Relaxed surfaces of NdMg2SbO6 (R-3)

Miller indices refer to the conventional cell with roughly a = 5.3 Å, c = 16.5 Å. A slab's termination, or an adsorbate's site, needn't be the most stable one. Unless it was free, the lattice is the bulk crystal's, which may come from another functional.

A (2-1-16) slab (12 Mg, 6 Nd, 36 O and 6 Sb atoms), relaxed in r2SCAN:
60
Lattice="8.2078 0 0 -3.3684 8.4614 0 0 0 25.4986" pbc="T T F"
Mg 2.036 0.733 7.823
O 1.256 5.278 7.776
O 2.557 2.768 7.89
O 0.403 8.261 7.936
O 0.164 1.648 8.023
O -1.168 4.229 7.986
Mg -0.536 6.341 8.095
O -2.221 7.354 8.06
Sb 0.664 3.492 8.171
Nd 4.834 3.575 8.214
Mg 2.043 5.742 9.611
O 4.761 1.921 9.692
Nd 4.869 8.278 9.732
O 3.763 4.664 9.841
O 2.569 7.672 9.807
Sb 0.725 8.438 9.836
O 2.263 0.773 10.023
O 1.002 3.714 10.07
O 0.115 6.54 10.059
Mg 2.702 2.677 10.23
Mg 5.476 2.165 11.572
O 4.75 6.764 11.602
O 7.166 1.087 11.717
O 5.929 4.134 11.715
O 4.433 0.234 11.798
Nd -0.02 4.998 11.84
O 2.261 5.68 11.843
Sb 4.085 4.905 11.854
O 3.476 3.018 12.023
Mg 2.799 7.651 11.974
O -0.108 3.224 13.475
Mg -2.799 7.053 13.525
Sb 7.491 1.337 13.644
O 1.107 0.562 13.655
Nd 3.389 1.244 13.659
O -1.064 6.008 13.701
O 5.647 2.108 13.783
O 4.41 5.155 13.781
Mg 6.1 4.077 13.927
O 3.458 7.94 13.897
Mg 0.667 3.565 15.268
O 2.367 2.528 15.428
O -0.115 8.163 15.439
O 1.105 5.469 15.476
O -0.395 1.578 15.657
Sb -0.725 6.266 15.662
O -2.569 7.031 15.692
O -1.393 4.321 15.806
Nd 3.339 6.426 15.767
Mg 1.325 0.5 15.887
Nd 6.742 2.667 17.284
Sb 2.705 2.75 17.327
O 2.221 7.35 17.439
Mg 0.536 8.362 17.404
O 4.536 2.013 17.512
O 3.204 4.594 17.476
O 0.812 3.474 17.608
O -0.403 6.442 17.563
O 2.112 0.964 17.723
Mg 1.332 5.509 17.676

A (10-14) slab (8 Mg, 4 Nd, 24 O and 4 Sb atoms), relaxed in r2SCAN:
40
Lattice="5.258 0 0 0 8.2078 0 0 0 27.3665" pbc="T T F"
O 4.689 7.198 8.031
O 1.06 2.554 8.308
Mg 0.228 0.616 8.51
Nd 2.969 6.367 8.934
O 2.05 0.265 9.148
O 3.38 3.922 9.253
Sb 2.599 2.103 9.38
Mg 0.024 3.545 9.772
O 4.391 1.55 9.925
O 0.966 5.204 10.389
O 1.77 2.505 11.064
O 3.586 6.236 11.219
Mg 2.626 4.33 11.344
O 4.49 3.764 11.913
Sb 0.02 5.605 12.079
Nd 5.199 1.53 12.274
O 0.734 7.447 12.353
Mg 2.625 6.963 12.892
O 1.686 4.978 12.998
O 3.558 0.416 13.542
O 4.329 5.895 13.824
O 0.943 1.333 14.369
Mg 0.004 7.556 14.475
O 1.895 7.072 15.013
Nd 2.688 4.781 15.093
Sb 2.609 0.706 15.288
O 3.397 2.547 15.453
Mg 0.003 1.981 16.022
O 4.301 0.074 16.148
O 0.859 3.805 16.303
O 1.663 1.106 16.978
O 3.496 4.761 17.441
Mg 2.605 2.766 17.595
Sb 0.03 4.207 17.987
O 4.507 2.388 18.113
O 0.579 6.046 18.218
Nd 4.918 8.151 18.432
Mg 2.401 5.694 18.856
O 1.569 3.756 19.058
O 3.198 7.321 19.335

A (01-15) slab (16 Mg, 8 Nd, 48 O and 8 Sb atoms), relaxed in r2SCAN with the first 34 atoms held:
80
Lattice="9.7476 0 0 2.8363 10.1264 0 0 0 26.3281" pbc="T T F"
O 8.496 2.094 11.291
O 9.914 7.157 11.291
O 5.281 4.757 11.408
O 6.699 9.82 11.408
Mg 7.067 3.481 11.646
Mg 8.485 8.544 11.646
Nd 1.059 2.434 11.824
Nd 2.477 7.497 11.824
Mg 4.799 1.386 12.002
Mg 6.218 6.449 12.002
O 6.585 0.11 12.241
O 8.004 5.174 12.241
O 3.37 2.773 12.358
O 4.788 7.837 12.358
O 1.649 0.506 13.119
O 3.067 5.569 13.119
O 5.963 2.822 13.209
Sb 4.515 4.196 13.164
O 7.381 7.886 13.209
Sb 5.933 9.259 13.164
O 4.242 0.555 13.97
O 5.66 5.618 13.97
O 1.026 3.218 14.088
O 2.444 8.281 14.088
Mg 2.812 1.943 14.326
Mg 4.23 7.006 14.326
Nd 6.552 0.895 14.504
Nd 7.971 5.958 14.504
Mg 1.963 4.911 14.682
Mg 3.381 9.974 14.682
O 3.749 3.635 14.92
O 5.167 8.698 14.92
O 8.863 1.235 15.037
O 10.281 6.298 15.037
O 11.816 7.788 7.64
O 3.378 5.086 7.875
Sb 3.694 7.053 8.26
O 5.578 6.593 8.431
O 8.158 1.225 8.734
O 4.359 8.894 8.67
O 9.645 6.291 8.773
Mg 0.172 0.153 9.038
Mg 1.624 5.229 8.952
Mg 10.409 8.091 9.071
Nd 5.332 4.308 9.194
Nd 6.578 8.768 9.275
Mg 9.099 2.828 9.439
O 1.058 1.757 9.64
O 8.921 9.391 9.595
O 7.634 4.328 9.655
O 2.957 6.433 9.942
Sb 7.301 0.684 10.412
O 5.865 2.113 10.394
O 10.262 4.332 10.392
O 11.54 9.328 10.364
Sb 8.834 5.729 10.469
O 7.35 7.104 10.511
O 3.098 6.35 15.817
O 1.746 1.215 15.934
Sb 10.058 2.645 15.916
Sb 11.361 7.725 15.859
O 9.934 9.123 15.936
O 8.656 4.126 15.965
O 7.491 7.022 16.387
O 6.554 1.571 16.688
O 1.527 4.064 16.734
O 2.813 9.127 16.674
Mg 8.26 0.501 16.889
Nd 3.87 4.687 17.053
Nd 5.116 9.147 17.135
Mg 7.44 3.175 17.29
Mg 9.787 5.364 17.257
Mg 8.824 8.225 17.376
O 9.201 2.103 17.595
O 10.551 7.164 17.555
O 6.089 4.56 17.659
O 4.87 6.861 17.897
Sb 6.753 6.402 18.069
O 7.07 8.369 18.453
O 8.379 5.667 18.688

A (01-12) slab (6 Mg, 3 Nd, 18 O and 3 Sb atoms), relaxed in r2SCAN:
30
Lattice="5.258 0 0 0 6.3025 0 0 0 27.1781" pbc="T T F"
O 1.786 4.724 7.781
Mg 0.025 5.276 8.215
O 3.809 0.21 8.779
O 4.299 3.914 9.204
Sb 2.642 5.017 9.467
Nd 5.167 1.822 9.794
O 1.014 6.071 10.006
O 1.662 3.418 10.324
Mg 0.019 4.634 11.063
O 3.379 5.273 11.386
O 4.463 2.606 11.787
Mg 2.606 3.346 12.076
O 0.916 4.491 12.869
O 1.671 1.88 13.158
Sb 0 2.874 13.589
Nd 2.629 6.025 13.589
O 3.587 3.867 14.02
O 4.342 1.257 14.309
Mg 2.652 2.402 15.102
O 0.795 3.141 15.391
O 1.879 0.475 15.792
Mg 5.239 1.114 16.115
O 3.596 2.329 16.854
O 4.244 5.979 17.172
Nd 0.091 3.926 17.384
Sb 2.616 0.73 17.711
O 0.959 1.833 17.974
O 1.449 5.537 18.399
Mg 5.233 0.472 18.963
O 3.472 1.023 19.397
